Relaxed structures from a DFT study of Zr on W's site at the coherent twin boundary on (112) in W (Im-3m)

They can include metastable forms and reference structures, such as a clean host or a free molecule. Learned potentials proposed many of the starting structures, and made any amorphous part.

A guest at one site (W167Zr), relaxed in r2SCAN with the slip held:
168
Lattice="0 -8.9631 0 8.2331 4.4815 0 0 0 36.4246" pbc="T T T"
W 0.915 -6.722 1.2
W 3.662 -6.722 1.198
W 0.916 -2.241 1.2
W 3.66 -2.241 1.2
W 6.403 -2.241 1.199
W 6.405 2.241 1.199
W 0.004 -4.482 2.493
W 2.748 -4.482 2.492
W 5.494 -4.48 2.491
W 0.004 0 2.493
W 2.748 0 2.492
W 5.494 -0.002 2.491
W 1.839 -6.722 3.782
W 1.835 -2.241 3.788
W 4.579 -2.241 3.79
W 7.325 -2.241 3.791
W 4.58 2.241 3.785
W 7.323 2.241 3.786
W 0.926 -4.476 5.071
W 3.674 -4.485 5.066
W 6.41 -4.486 5.074
W 0.926 -0.005 5.071
W 3.674 0.003 5.066
W 6.41 0.004 5.074
W 8.22 -2.241 6.341
W 2.744 -6.722 6.371
W 2.741 -2.241 6.379
W 5.478 -2.241 6.374
W 5.488 2.241 6.37
W 8.223 2.241 6.373
W 4.583 -4.484 7.643
W 7.316 -4.484 7.642
W 1.854 -4.444 7.628
W 1.854 -0.037 7.628
W 4.583 0.003 7.643
W 7.316 0.002 7.642
Zr 0.883 -6.722 9.022
W 3.714 -6.722 9.022
W 0.899 -2.241 9.022
W 3.653 -2.241 9.022
W 6.316 -2.241 9.022
W 6.4 2.241 9.022
W 4.583 -4.484 10.402
W 7.316 -4.484 10.403
W 1.854 -4.444 10.417
W 1.854 -0.037 10.417
W 4.583 0.003 10.402
W 7.316 0.002 10.403
W 2.744 -6.722 11.674
W 2.741 -2.241 11.665
W 5.478 -2.241 11.671
W 8.22 -2.241 11.704
W 5.488 2.241 11.675
W 8.223 2.241 11.671
W 0.926 -4.476 12.974
W 3.674 -4.485 12.978
W 6.41 -4.486 12.971
W 0.926 -0.005 12.974
W 3.674 0.003 12.978
W 6.41 0.004 12.971
W 1.839 -6.722 14.262
W 1.835 -2.241 14.256
W 4.579 -2.241 14.255
W 7.325 -2.241 14.254
W 4.58 2.241 14.26
W 7.323 2.241 14.259
W 0.004 -4.482 15.552
W 2.748 -4.482 15.553
W 5.494 -4.48 15.553
W 0.004 0 15.552
W 2.748 0 15.553
W 5.494 -0.002 15.553
W 0.915 -6.722 16.845
W 3.662 -6.722 16.846
W 0.916 -2.241 16.845
W 3.66 -2.241 16.845
W 6.403 -2.241 16.845
W 6.405 2.241 16.845
W 1.83 -4.482 18.139
W 4.574 -4.482 18.139
W 7.319 -4.482 18.139
W 1.83 0 18.139
W 4.574 0 18.139
W 7.319 0 18.139
W 2.742 -6.722 19.432
W 2.742 -2.241 19.432
W 5.487 -2.241 19.432
W 8.231 -2.241 19.432
W 5.487 2.241 19.433
W 8.232 2.241 19.432
W 0.911 -4.481 20.726
W 3.656 -4.481 20.726
W 6.4 -4.482 20.726
W 0.911 0 20.726
W 3.656 0 20.726
W 6.4 0 20.726
W 1.823 -6.722 22.02
W 1.823 -2.241 22.02
W 4.567 -2.241 22.02
W 7.311 -2.241 22.02
W 4.567 2.241 22.02
W 7.311 2.241 22.02
W 2.734 -4.482 23.305
W 5.478 -4.482 23.306
W 8.223 -4.481 23.306
W 2.734 0 23.305
W 5.478 0 23.306
W 8.223 0 23.306
W 0.916 -6.722 24.604
W 3.66 -6.722 24.604
W 0.916 -2.241 24.604
W 3.66 -2.241 24.604
W 6.405 -2.241 24.604
W 6.405 2.241 24.604
W 1.825 -4.481 25.867
W 4.569 -4.482 25.866
W 7.314 -4.482 25.866
W 1.825 0 25.867
W 4.569 0 25.866
W 7.314 0 25.866
W 0.015 -6.722 27.235
W 2.759 -6.722 27.235
W 0.014 -2.241 27.235
W 2.759 -2.241 27.235
W 5.503 -2.241 27.235
W 5.503 2.241 27.235
W 1.825 -4.481 28.603
W 4.569 -4.482 28.603
W 7.314 -4.482 28.603
W 1.825 0 28.603
W 4.569 0 28.603
W 7.314 0 28.603
W 0.916 -6.722 29.865
W 3.66 -6.722 29.865
W 0.916 -2.241 29.866
W 3.66 -2.241 29.865
W 6.405 -2.241 29.865
W 6.405 2.241 29.866
W 2.734 -4.482 31.164
W 5.478 -4.482 31.164
W 8.223 -4.481 31.164
W 2.734 0 31.164
W 5.478 0 31.164
W 8.223 0 31.164
W 1.823 -6.722 32.449
W 1.823 -2.241 32.449
W 4.567 -2.241 32.449
W 7.311 -2.241 32.449
W 4.567 2.241 32.449
W 7.311 2.241 32.449
W 0.911 -4.481 33.743
W 3.656 -4.481 33.743
W 6.4 -4.482 33.743
W 0.911 0 33.743
W 3.656 0 33.743
W 6.4 0 33.743
W 2.742 -6.722 35.037
W 2.742 -2.241 35.037
W 5.487 -2.241 35.038
W 8.231 -2.241 35.037
W 5.487 2.241 35.037
W 8.232 2.241 35.038
W 1.83 -4.482 36.33
W 4.574 -4.482 36.33
W 7.319 -4.482 36.33
W 1.83 0 36.33
W 4.574 0 36.33
W 7.319 0 36.33

A guest at one site (W167Zr), relaxed in r2SCAN with the slip held:
168
Lattice="0 -8.9631 0 8.2331 4.4815 0 0 0 36.4246" pbc="T T T"
W 0.914 -6.722 1.2
W 3.659 -6.722 1.198
W 0.914 -2.241 1.2
W 3.659 -2.241 1.198
W 6.406 -2.243 1.199
W 6.406 2.243 1.199
W 0.002 -4.482 2.49
W 2.746 -4.482 2.493
W 5.489 -4.482 2.494
W 0.005 0 2.499
W 2.749 0 2.485
W 5.49 0 2.49
W 1.836 -6.718 3.784
W 1.836 -2.245 3.784
W 4.584 -2.238 3.781
W 7.319 -2.238 3.784
W 4.584 2.238 3.781
W 7.319 2.238 3.784
W 0.917 -4.482 5.072
W 3.668 -4.482 5.079
W 6.41 -4.482 5.074
W 0.913 0 5.05
W 3.672 0 5.079
W 6.421 0 5.066
W 0 -6.724 6.38
W 2.761 -6.69 6.36
W 2.761 -2.273 6.36
W 0 -2.239 6.38
W 5.492 -2.242 6.371
W 5.492 2.242 6.371
W 1.849 -4.482 7.649
W 4.6 -4.482 7.649
W 7.279 -4.482 7.648
W 4.665 0 7.637
W 7.332 0 7.635
Zr 1.877 0 7.709
W 3.653 -6.7 9.038
W 3.653 -2.263 9.038
W 6.392 -2.237 9.033
W 6.392 2.237 9.033
W 0.892 -6.655 9.058
W 0.892 -2.308 9.058
W 1.832 -4.482 10.411
W 4.582 -4.482 10.394
W 7.341 -4.482 10.386
W 4.547 0 10.384
W 7.305 0 10.404
W 1.819 0 10.48
W 2.743 -6.712 11.677
W 2.743 -2.251 11.677
W 5.485 -2.242 11.666
W 8.219 -2.232 11.677
W 5.485 2.242 11.666
W 8.219 2.232 11.677
W 0.918 -4.482 12.973
W 3.668 -4.482 12.966
W 6.411 -4.482 12.966
W 0.923 0 12.968
W 3.676 0 12.973
W 6.403 0 12.968
W 1.836 -6.721 14.258
W 1.836 -2.242 14.258
W 4.58 -2.241 14.255
W 7.324 -2.243 14.254
W 4.58 2.241 14.255
W 7.324 2.243 14.254
W 0.002 -4.482 15.55
W 2.748 -4.482 15.549
W 5.491 -4.482 15.547
W 2.747 0 15.549
W 0.002 0 15.555
W 5.495 0 15.551
W 0.917 -6.722 16.845
W 3.662 -6.723 16.843
W 0.917 -2.241 16.845
W 3.662 -2.24 16.843
W 6.405 -2.24 16.845
W 6.405 2.24 16.845
W 1.832 -4.482 18.136
W 4.576 -4.482 18.137
W 7.32 -4.482 18.136
W 1.832 0 18.138
W 4.574 0 18.137
W 7.32 0 18.137
W 0.001 -6.723 19.43
W 2.745 -6.722 19.431
W 0.001 -2.241 19.43
W 2.745 -2.241 19.431
W 5.49 -2.241 19.43
W 5.49 2.241 19.43
W 0.914 -4.482 20.724
W 3.659 -4.482 20.723
W 6.403 -4.482 20.724
W 0.914 0 20.723
W 3.659 0 20.724
W 6.402 0 20.723
W 1.826 -6.722 22.018
W 1.826 -2.241 22.018
W 4.57 -2.241 22.019
W 7.314 -2.241 22.018
W 4.57 2.241 22.019
W 7.314 2.241 22.018
W 2.736 -4.482 23.303
W 5.481 -4.482 23.303
W 8.226 -4.482 23.304
W 2.736 0 23.304
W 5.481 0 23.304
W 8.225 0 23.304
W 0.918 -6.722 24.602
W 3.663 -6.722 24.602
W 0.918 -2.241 24.602
W 3.663 -2.241 24.602
W 6.407 -2.241 24.602
W 6.407 2.241 24.602
W 1.827 -4.482 25.864
W 4.571 -4.482 25.864
W 7.314 -4.482 25.865
W 1.827 0 25.865
W 4.571 0 25.865
W 7.315 0 25.866
W 0.013 -6.722 27.233
W 2.757 -6.722 27.232
W 0.013 -2.241 27.233
W 2.757 -2.241 27.232
W 5.502 -2.241 27.234
W 5.502 2.241 27.234
W 1.82 -4.482 28.601
W 4.566 -4.482 28.601
W 7.311 -4.482 28.602
W 1.82 0 28.602
W 4.566 0 28.601
W 7.31 0 28.603
W 0.913 -6.722 29.864
W 3.657 -6.722 29.864
W 0.913 -2.241 29.864
W 3.657 -2.241 29.864
W 6.401 -2.241 29.864
W 6.401 2.241 29.864
W 2.731 -4.482 31.163
W 5.474 -4.482 31.162
W 8.219 -4.482 31.164
W 2.731 0 31.162
W 5.474 0 31.162
W 8.219 0 31.163
W 1.819 -6.722 32.447
W 1.819 -2.241 32.447
W 4.564 -2.241 32.448
W 7.308 -2.241 32.447
W 4.564 2.241 32.448
W 7.308 2.241 32.447
W 0.908 -4.482 33.743
W 3.652 -4.482 33.742
W 6.397 -4.482 33.743
W 0.908 0 33.741
W 3.651 0 33.743
W 6.396 0 33.742
W 2.74 -6.723 35.036
W 2.74 -2.241 35.036
W 5.484 -2.24 35.035
W 8.229 -2.241 35.036
W 5.484 2.24 35.035
W 8.229 2.241 35.036
W 1.828 -4.482 36.33
W 4.572 -4.482 36.331
W 7.316 -4.482 36.33
W 1.826 0 36.332
W 4.573 0 36.329
W 7.315 0 36.33

A guest at one site (W167Zr), relaxed in r2SCAN with the slip held:
168
Lattice="0 -8.9631 0 8.2331 4.4815 0 0 0 36.4246" pbc="T T T"
W 0.921 -6.722 1.191
W 3.662 -6.722 1.195
W 0.917 -2.241 1.201
W 3.66 -2.241 1.203
W 6.408 -2.241 1.205
W 6.406 2.241 1.198
W 0.004 -4.476 2.49
W 2.751 -4.483 2.487
W 5.487 -4.486 2.49
W 0.004 -0.006 2.49
W 2.751 0.002 2.487
W 5.487 0.004 2.49
W 1.838 -6.722 3.783
W 1.834 -2.241 3.794
W 4.571 -2.241 3.788
W 7.309 -2.241 3.751
W 4.577 2.241 3.782
W 7.313 2.241 3.786
W 3.667 -4.481 5.077
W 6.402 -4.489 5.079
W 0.934 -4.446 5.063
W 0.934 -0.035 5.063
W 3.667 0 5.077
W 6.402 0.007 5.079
W 2.778 -6.722 6.38
W 2.75 -2.241 6.39
W 5.44 -2.241 6.386
Zr 8.222 -2.241 6.393
W 5.471 2.241 6.378
W 8.229 2.241 6.385
W 1.844 -4.474 7.66
W 4.575 -4.482 7.66
W 7.303 -4.521 7.682
W 1.844 -0.008 7.66
W 4.575 0.001 7.66
W 7.303 0.04 7.682
W 3.649 -6.722 9.034
W 0.91 -2.241 9.04
W 3.646 -2.241 9.04
W 6.388 -2.241 9.043
W 6.392 2.241 9.022
W 0.918 -6.722 9.07
W 1.84 -4.477 10.41
W 4.584 -4.483 10.402
W 7.33 -4.48 10.416
W 1.84 -0.004 10.41
W 4.584 0.001 10.402
W 7.33 -0.002 10.416
W 0.002 -6.722 11.679
W 2.749 -6.722 11.671
W 2.746 -2.241 11.669
W 5.491 -2.241 11.668
W 5.491 2.241 11.667
W 8.232 2.241 11.668
W 0.93 -4.481 12.97
W 3.674 -4.481 12.968
W 6.416 -4.481 12.969
W 0.93 0 12.97
W 3.674 0 12.968
W 6.416 0 12.969
W 1.839 -6.722 14.255
W 1.838 -2.241 14.254
W 4.583 -2.241 14.253
W 7.327 -2.241 14.254
W 4.583 2.241 14.254
W 7.327 2.241 14.253
W 0.005 -4.481 15.55
W 2.75 -4.481 15.549
W 5.494 -4.482 15.549
W 0.005 0 15.55
W 2.75 0 15.549
W 5.494 0 15.549
W 0.917 -6.722 16.842
W 3.661 -6.722 16.842
W 0.917 -2.241 16.842
W 3.661 -2.241 16.842
W 6.405 -2.241 16.843
W 6.405 2.241 16.842
W 1.829 -4.482 18.136
W 4.574 -4.482 18.136
W 7.318 -4.481 18.136
W 1.829 0 18.136
W 4.574 0 18.136
W 7.318 0 18.136
W 2.742 -6.722 19.429
W 2.742 -2.241 19.429
W 5.487 -2.241 19.428
W 8.231 -2.241 19.429
W 5.486 2.241 19.428
W 8.231 2.241 19.429
W 0.91 -4.482 20.722
W 3.654 -4.482 20.723
W 6.398 -4.482 20.723
W 0.91 0 20.722
W 3.654 0 20.723
W 6.398 0 20.723
W 1.82 -6.722 22.017
W 1.821 -2.241 22.017
W 4.565 -2.241 22.017
W 7.309 -2.241 22.017
W 4.565 2.241 22.017
W 7.309 2.241 22.017
W 2.731 -4.482 23.303
W 5.475 -4.482 23.303
W 8.22 -4.482 23.302
W 2.731 0 23.303
W 5.475 0 23.303
W 8.22 0 23.302
W 0.912 -6.722 24.601
W 3.657 -6.722 24.601
W 0.912 -2.241 24.601
W 3.657 -2.241 24.601
W 6.401 -2.241 24.601
W 6.401 2.241 24.601
W 1.82 -4.482 25.863
W 4.564 -4.482 25.864
W 7.309 -4.482 25.863
W 1.82 0 25.863
W 4.564 0 25.864
W 7.309 0 25.863
W 0.008 -6.722 27.232
W 2.753 -6.722 27.232
W 0.009 -2.241 27.232
W 2.753 -2.241 27.232
W 5.497 -2.241 27.232
W 5.498 2.241 27.233
W 1.825 -4.482 28.6
W 4.57 -4.481 28.601
W 7.313 -4.481 28.6
W 1.825 0 28.6
W 4.57 0 28.601
W 7.313 0 28.6
W 0.918 -6.722 29.863
W 3.661 -6.722 29.863
W 0.917 -2.241 29.863
W 3.661 -2.241 29.863
W 6.406 -2.241 29.864
W 6.406 2.241 29.863
W 2.737 -4.481 31.162
W 5.481 -4.482 31.161
W 8.226 -4.482 31.161
W 2.737 0 31.162
W 5.481 0 31.161
W 8.226 0 31.161
W 1.825 -6.722 32.447
W 1.826 -2.241 32.447
W 4.571 -2.241 32.448
W 7.314 -2.241 32.446
W 4.571 2.241 32.446
W 7.315 2.241 32.447
W 0.915 -4.482 33.741
W 3.659 -4.482 33.741
W 6.404 -4.482 33.741
W 0.915 0 33.741
W 3.659 0 33.741
W 6.404 0 33.741
W 0.001 -6.722 35.037
W 2.748 -6.722 35.035
W 0.003 -2.241 35.036
W 2.746 -2.241 35.036
W 5.49 -2.241 35.035
W 5.491 2.241 35.035
W 1.833 -4.482 36.329
W 4.579 -4.48 36.329
W 7.321 -4.482 36.33
W 1.833 0 36.329
W 4.579 -0.001 36.329
W 7.321 0 36.33

A guest at one site (W167Zr), relaxed in r2SCAN with the slip held:
168
Lattice="0 -8.9631 0 8.2331 4.4815 0 0 0 36.4246" pbc="T T T"
Zr 0.916 -6.722 1.212
W 3.703 -6.722 1.209
W 0.917 -2.241 1.212
W 3.673 -2.241 1.218
W 6.364 -2.241 1.213
W 6.393 2.241 1.205
W 2.758 -4.475 2.516
W 5.494 -4.481 2.517
W 2.758 -0.007 2.516
W 5.494 0 2.517
W 8.223 0.038 2.529
W 8.223 4.444 2.529
W 1.851 -6.722 3.849
W 1.848 -2.241 3.815
W 4.583 -2.241 3.82
W 7.322 -2.241 3.821
W 4.589 2.241 3.813
W 7.327 2.241 3.807
W 0.926 -4.476 5.104
W 3.676 -4.477 5.103
W 6.412 -4.481 5.106
W 0.926 -0.006 5.104
W 3.676 -0.005 5.103
W 6.412 -0.001 5.106
W 2.743 -6.722 6.395
W 0.001 -2.241 6.398
W 2.745 -2.241 6.401
W 5.488 -2.241 6.405
W 8.229 -2.241 6.407
W 5.491 2.241 6.395
W 1.835 -4.481 7.662
W 4.578 -4.483 7.664
W 7.323 -4.482 7.665
W 1.835 0 7.662
W 4.578 0.002 7.664
W 7.323 0.001 7.665
W 0.904 -6.722 9.031
W 3.649 -6.722 9.032
W 0.904 -2.241 9.032
W 3.648 -2.241 9.033
W 6.392 -2.241 9.033
W 6.392 2.241 9.032
W 1.837 -4.481 10.402
W 4.582 -4.481 10.403
W 7.326 -4.481 10.402
W 1.837 0 10.402
W 4.582 0 10.403
W 7.326 0 10.402
W 0.001 -6.722 11.664
W 2.745 -6.722 11.663
W 0.001 -2.241 11.664
W 2.745 -2.241 11.664
W 5.489 -2.241 11.664
W 5.489 2.241 11.663
W 0.927 -4.482 12.963
W 3.671 -4.482 12.962
W 6.416 -4.482 12.963
W 0.927 0 12.963
W 3.671 0 12.962
W 6.416 0 12.963
W 1.838 -6.722 14.248
W 1.837 -2.241 14.248
W 4.582 -2.241 14.248
W 7.326 -2.241 14.248
W 4.582 2.241 14.248
W 7.326 2.241 14.248
W 0.005 -4.482 15.543
W 2.749 -4.481 15.543
W 5.493 -4.481 15.543
W 0.005 0 15.543
W 2.749 0 15.543
W 5.493 0 15.543
W 0.917 -6.722 16.836
W 3.661 -6.722 16.836
W 0.916 -2.241 16.836
W 3.661 -2.241 16.836
W 6.405 -2.241 16.836
W 6.405 2.241 16.836
W 1.83 -4.482 18.13
W 4.574 -4.482 18.13
W 7.318 -4.481 18.13
W 1.83 0 18.13
W 4.574 0 18.13
W 7.318 0 18.13
W 2.743 -6.722 19.423
W 2.743 -2.241 19.423
W 5.487 -2.241 19.423
W 8.232 -2.241 19.423
W 5.487 2.241 19.423
W 8.232 2.241 19.423
W 0.911 -4.481 20.717
W 3.655 -4.482 20.717
W 6.399 -4.482 20.717
W 0.911 0 20.717
W 3.655 0 20.717
W 6.399 0 20.717
W 1.822 -6.722 22.011
W 1.822 -2.241 22.011
W 4.566 -2.241 22.011
W 7.311 -2.241 22.011
W 4.566 2.241 22.011
W 7.311 2.241 22.011
W 2.732 -4.481 23.297
W 5.477 -4.481 23.297
W 8.221 -4.481 23.297
W 2.732 0 23.297
W 5.477 0 23.297
W 8.221 0 23.297
W 0.914 -6.722 24.596
W 3.658 -6.722 24.595
W 0.914 -2.241 24.596
W 3.658 -2.241 24.595
W 6.403 -2.241 24.596
W 6.403 2.241 24.596
W 1.822 -4.481 25.858
W 4.566 -4.482 25.857
W 7.31 -4.482 25.858
W 1.822 0 25.858
W 4.566 0 25.857
W 7.31 0 25.858
W 0.011 -6.722 27.227
W 2.755 -6.722 27.227
W 0.011 -2.241 27.228
W 2.756 -2.241 27.227
W 5.501 -2.241 27.227
W 5.499 2.241 27.226
W 1.824 -4.482 28.595
W 4.568 -4.482 28.594
W 7.313 -4.482 28.596
W 1.824 0 28.595
W 4.568 0 28.594
W 7.313 0 28.596
W 0.914 -6.722 29.86
W 3.661 -6.722 29.857
W 0.916 -2.241 29.859
W 3.66 -2.241 29.859
W 6.403 -2.241 29.859
W 6.404 2.241 29.858
W 2.734 -4.481 31.157
W 5.479 -4.48 31.157
W 8.222 -4.482 31.159
W 2.734 0 31.157
W 5.479 -0.001 31.157
W 8.222 0 31.159
W 1.826 -6.722 32.437
W 1.821 -2.241 32.446
W 4.564 -2.241 32.448
W 7.311 -2.241 32.448
W 4.567 2.241 32.439
W 7.31 2.241 32.443
W 0.911 -4.476 33.737
W 3.658 -4.483 33.734
W 6.394 -4.486 33.737
W 0.911 -0.006 33.737
W 3.658 0.001 33.734
W 6.394 0.004 33.737
W 2.746 -6.722 35.029
W 2.741 -2.241 35.042
W 5.479 -2.241 35.036
W 8.218 -2.241 35
W 5.486 2.241 35.029
W 8.22 2.241 35.033
W 4.574 -4.481 36.331
W 7.309 -4.488 36.332
W 1.843 -4.445 36.318
W 1.843 -0.037 36.318
W 4.574 0 36.331
W 7.309 0.006 36.332

A guest at one site (W167Zr), relaxed in r2SCAN with the slip held:
168
Lattice="0 -8.9631 0 8.2331 4.4815 0 0 0 36.4246" pbc="T T T"
W 0.902 -6.685 1.235
W 3.67 -6.716 1.221
W 0.902 -2.278 1.235
W 3.67 -2.247 1.221
W 6.405 -2.24 1.221
W 6.405 2.24 1.221
W 0.006 -4.482 2.511
W 2.759 -4.482 2.519
W 5.494 -4.482 2.523
W 0 0 2.524
W 5.501 0 2.517
W 2.762 0 2.552
W 1.836 -6.717 3.817
W 1.836 -2.246 3.817
W 4.587 -2.245 3.817
W 7.322 -2.241 3.819
W 4.587 2.245 3.817
W 7.322 2.241 3.819
W 0.927 -4.482 5.098
W 3.671 -4.482 5.101
W 6.415 -4.482 5.104
W 0.923 0 5.106
W 3.671 0 5.095
W 6.417 0 5.096
W 2.744 -6.722 6.399
W 2.744 -2.241 6.399
W 5.487 -2.24 6.4
W 8.232 -2.241 6.401
W 5.487 2.24 6.4
W 8.232 2.241 6.401
W 1.835 -4.482 7.662
W 4.58 -4.482 7.663
W 7.323 -4.482 7.663
W 1.838 0 7.66
W 4.58 0 7.663
W 7.323 0 7.662
W 0.904 -6.723 9.032
W 3.648 -6.722 9.032
W 0.904 -2.24 9.032
W 3.648 -2.241 9.032
W 6.392 -2.241 9.033
W 6.392 2.241 9.033
W 1.837 -4.482 10.401
W 4.581 -4.482 10.401
W 7.325 -4.482 10.401
W 1.837 0 10.401
W 4.582 0 10.401
W 7.326 0 10.401
W 0.001 -6.722 11.663
W 2.745 -6.723 11.663
W 0.001 -2.241 11.663
W 2.745 -2.24 11.663
W 5.489 -2.241 11.663
W 5.489 2.241 11.663
W 0.927 -4.482 12.962
W 3.671 -4.482 12.962
W 6.416 -4.482 12.962
W 0.927 0 12.962
W 3.671 0 12.962
W 6.416 0 12.962
W 1.837 -6.722 14.247
W 1.837 -2.241 14.247
W 4.582 -2.241 14.247
W 7.326 -2.241 14.247
W 4.582 2.241 14.247
W 7.326 2.241 14.247
W 0.004 -4.482 15.542
W 2.749 -4.482 15.542
W 5.493 -4.482 15.542
W 0.004 0 15.542
W 2.749 0 15.542
W 5.493 0 15.542
W 0.916 -6.722 16.835
W 3.661 -6.722 16.835
W 0.916 -2.241 16.835
W 3.661 -2.241 16.835
W 6.405 -2.241 16.835
W 6.405 2.241 16.835
W 1.83 -4.482 18.128
W 4.574 -4.482 18.128
W 7.318 -4.482 18.129
W 1.83 0 18.128
W 4.574 0 18.128
W 7.318 0 18.128
W 2.743 -6.722 19.422
W 2.743 -2.241 19.422
W 5.487 -2.241 19.422
W 8.232 -2.241 19.422
W 5.487 2.241 19.422
W 8.232 2.241 19.422
W 0.91 -4.482 20.715
W 3.655 -4.482 20.715
W 6.399 -4.482 20.715
W 0.91 0 20.715
W 3.655 0 20.715
W 6.399 0 20.715
W 1.822 -6.722 22.01
W 1.822 -2.241 22.01
W 4.566 -2.241 22.01
W 7.311 -2.241 22.01
W 4.566 2.241 22.01
W 7.311 2.241 22.01
W 2.732 -4.482 23.295
W 5.477 -4.482 23.295
W 8.221 -4.482 23.295
W 2.732 0 23.295
W 5.477 0 23.295
W 8.221 0 23.295
W 0.914 -6.723 24.594
W 3.659 -6.722 24.594
W 0.914 -2.24 24.594
W 3.659 -2.241 24.594
W 6.403 -2.241 24.594
W 6.403 2.241 24.594
W 1.822 -4.482 25.856
W 4.566 -4.482 25.856
W 7.31 -4.482 25.856
W 1.822 0 25.856
W 4.567 0 25.856
W 7.311 0 25.856
W 0.011 -6.722 27.225
W 2.755 -6.723 27.225
W 0.011 -2.241 27.225
W 2.755 -2.24 27.225
W 5.5 -2.241 27.224
W 5.5 2.241 27.224
W 1.824 -4.482 28.595
W 4.569 -4.482 28.595
W 7.313 -4.482 28.594
W 1.821 0 28.597
W 4.569 0 28.594
W 7.312 0 28.594
W 0.916 -6.722 29.858
W 3.66 -6.722 29.856
W 0.916 -2.241 29.858
W 3.66 -2.241 29.856
W 6.406 -2.242 29.857
W 6.406 2.242 29.857
W 2.732 -4.482 31.159
W 5.475 -4.482 31.161
W 8.222 -4.482 31.162
W 2.737 0 31.151
W 5.477 0 31.153
W 8.221 0 31.156
W 1.823 -6.717 32.44
W 1.823 -2.246 32.44
W 4.57 -2.24 32.438
W 7.306 -2.237 32.44
W 4.57 2.24 32.438
W 7.306 2.237 32.44
W 0.9 -4.482 33.738
W 3.653 -4.482 33.746
W 6.392 -4.482 33.74
W 0.898 0 33.705
W 3.659 0 33.733
W 6.399 0 33.734
W 2.757 -6.685 35.022
W 2.757 -2.278 35.022
W 5.487 -2.241 35.036
W 8.222 -2.234 35.036
W 5.487 2.241 35.036
W 8.222 2.234 35.036
W 1.83 -4.482 36.341
W 4.586 -4.482 36.346
W 7.277 -4.482 36.343
Zr 1.83 0 36.341
W 4.615 0 36.339
W 7.306 0 36.335
